Relaxed structures from a DFT study of TiCl4 adsorbed on a free sheet of graphene

They can include metastable forms and reference structures, such as a clean host or a free molecule. Learned potentials proposed many of the starting structures, and made any amorphous part.

A slab (C50Cl4Ti), relaxed in r2SCAN+rVV10 with the first atom held:
55
Lattice="12.2736 0 0 -6.1368 10.6293 0 0 0 21" pbc="T T F"
C 0 0 5.001
C 2.455 0 5.015
C 4.91 0 5.009
C 7.364 0 4.99
C 9.819 -0.001 4.993
C 0 1.417 4.999
C 2.455 1.417 5.014
C 4.91 1.417 5.01
C 7.364 1.417 4.991
C 9.819 1.417 4.993
C -1.227 2.126 4.993
C 1.227 2.126 5.008
C 3.682 2.126 5.015
C 6.137 2.126 5.003
C 8.591 2.126 4.99
C -1.227 3.543 4.991
C 1.228 3.543 5.01
C 3.682 3.543 5.017
C 6.137 3.543 5.008
C 8.592 3.543 4.99
C -2.455 4.252 4.989
C 0 4.251 5.003
C 2.455 4.252 5.016
C 4.91 4.252 5.016
C 7.365 4.252 5.002
C -2.454 5.668 5.001
C 0 5.669 5.008
C 2.455 5.669 5.016
C 4.91 5.669 5.017
C 7.365 5.669 5.009
C -3.682 6.377 5.008
C -1.227 6.377 5.007
C 1.228 6.378 5.012
C 3.682 6.378 5.016
C 6.137 6.378 5.015
C -3.682 7.795 5.014
C -1.227 7.795 5.011
C 1.228 7.795 5.009
C 3.682 7.795 5.01
C 6.137 7.795 5.014
C -4.909 8.503 5.014
C -2.455 8.503 5.013
C 0 8.503 5.008
C 2.455 8.504 5.004
C 4.91 8.503 5.009
C -4.909 9.921 5.012
C -2.455 9.921 5.014
C 0.001 9.921 5.002
C 2.455 9.92 4.992
C 4.91 9.92 5
Cl 8.043 0.403 8.354
Cl 11.61 0.368 8.366
Cl 9.857 3.476 8.351
Ti 9.834 1.418 9.063
Cl 9.828 1.425 11.235

A slab (C50Cl4Ti), relaxed in r2SCAN+rVV10 with the first atom held:
55
Lattice="12.2736 0 0 -6.1368 10.6293 0 0 0 21" pbc="T T F"
C 0 0 5.001
C 2.455 0 4.997
C 4.909 0 5.017
C 7.364 0 5.025
C 9.819 0 5.016
C 0 1.417 4.998
C 2.455 1.417 4.992
C 4.909 1.417 5.016
C 7.364 1.417 5.025
C 9.819 1.417 5.015
C -1.227 2.126 5.005
C 1.228 2.126 4.995
C 3.682 2.126 5.005
C 6.137 2.126 5.023
C 8.592 2.126 5.023
C -1.227 3.543 5.009
C 1.228 3.543 5.005
C 3.682 3.543 5.014
C 6.137 3.543 5.025
C 8.592 3.543 5.024
C -2.455 4.251 5.02
C 0 4.251 5.01
C 2.455 4.252 5.014
C 4.909 4.252 5.023
C 7.364 4.252 5.028
C -2.454 5.669 5.024
C 0 5.668 5.021
C 2.455 5.669 5.022
C 4.909 5.669 5.027
C 7.364 5.669 5.028
C -3.682 6.378 5.027
C -1.227 6.377 5.024
C 1.227 6.377 5.024
C 3.682 6.378 5.026
C 6.137 6.378 5.028
C -3.682 7.795 5.022
C -1.227 7.795 5.025
C 1.227 7.795 5.027
C 3.682 7.795 5.025
C 6.137 7.795 5.023
C -4.909 8.504 5.018
C -2.455 8.504 5.02
C 0 8.503 5.026
C 2.455 8.503 5.026
C 4.91 8.504 5.019
C -4.909 9.921 5.004
C -2.455 9.921 5.011
C 0 9.921 5.024
C 2.455 9.921 5.024
C 4.91 9.921 5.008
Cl 2.688 0.959 8.387
Cl -0.256 2.97 8.356
Cl 5.614 10.038 8.401
Ti 0.633 1.122 9.093
Cl 0.627 1.151 11.267

A slab (C50Cl4Ti), relaxed in r2SCAN+rVV10 with the first atom held:
55
Lattice="12.2736 0 0 -6.1368 10.6293 0 0 0 21" pbc="T T F"
C 0 0 5.001
C 2.455 0 5.004
C 4.91 0 4.999
C 7.364 0 4.993
C 9.819 0 4.99
C 0 1.417 5.008
C 2.455 1.417 5.004
C 4.91 1.418 4.997
C 7.364 1.418 4.996
C 9.819 1.417 5
C -1.227 2.126 5.005
C 1.227 2.126 5.006
C 3.682 2.126 4.997
C 6.137 2.126 4.994
C 8.592 2.126 4.998
C -1.227 3.543 5.003
C 1.228 3.543 4.998
C 3.682 3.544 4.984
C 6.137 3.544 4.983
C 8.592 3.544 4.995
C -2.455 4.252 4.998
C 0 4.252 4.999
C 2.455 4.252 4.985
C 4.909 4.252 4.972
C 7.364 4.253 4.984
C -2.454 5.669 4.994
C 0.001 5.669 4.994
C 2.455 5.669 4.972
C 4.91 5.669 4.954
C 7.364 5.67 4.974
C -3.682 6.378 4.985
C -1.227 6.378 4.995
C 1.228 6.378 4.982
C 3.682 6.378 4.955
C 6.137 6.378 4.957
C -3.682 7.795 4.989
C -1.227 7.795 4.995
C 1.228 7.795 4.981
C 3.683 7.795 4.956
C 6.137 7.795 4.962
C -4.909 8.504 4.983
C -2.455 8.504 4.997
C 0 8.504 4.992
C 2.455 8.504 4.971
C 4.91 8.504 4.962
C -4.909 9.921 4.998
C -2.454 9.921 5.001
C 0 9.921 4.995
C 2.455 9.921 4.984
C 4.91 9.921 4.983
Cl 5.855 5.435 8.35
Cl 2.779 7.234 8.339
Cl 5.876 9 8.35
Ti 4.834 7.224 9.062
Cl 4.823 7.225 11.235
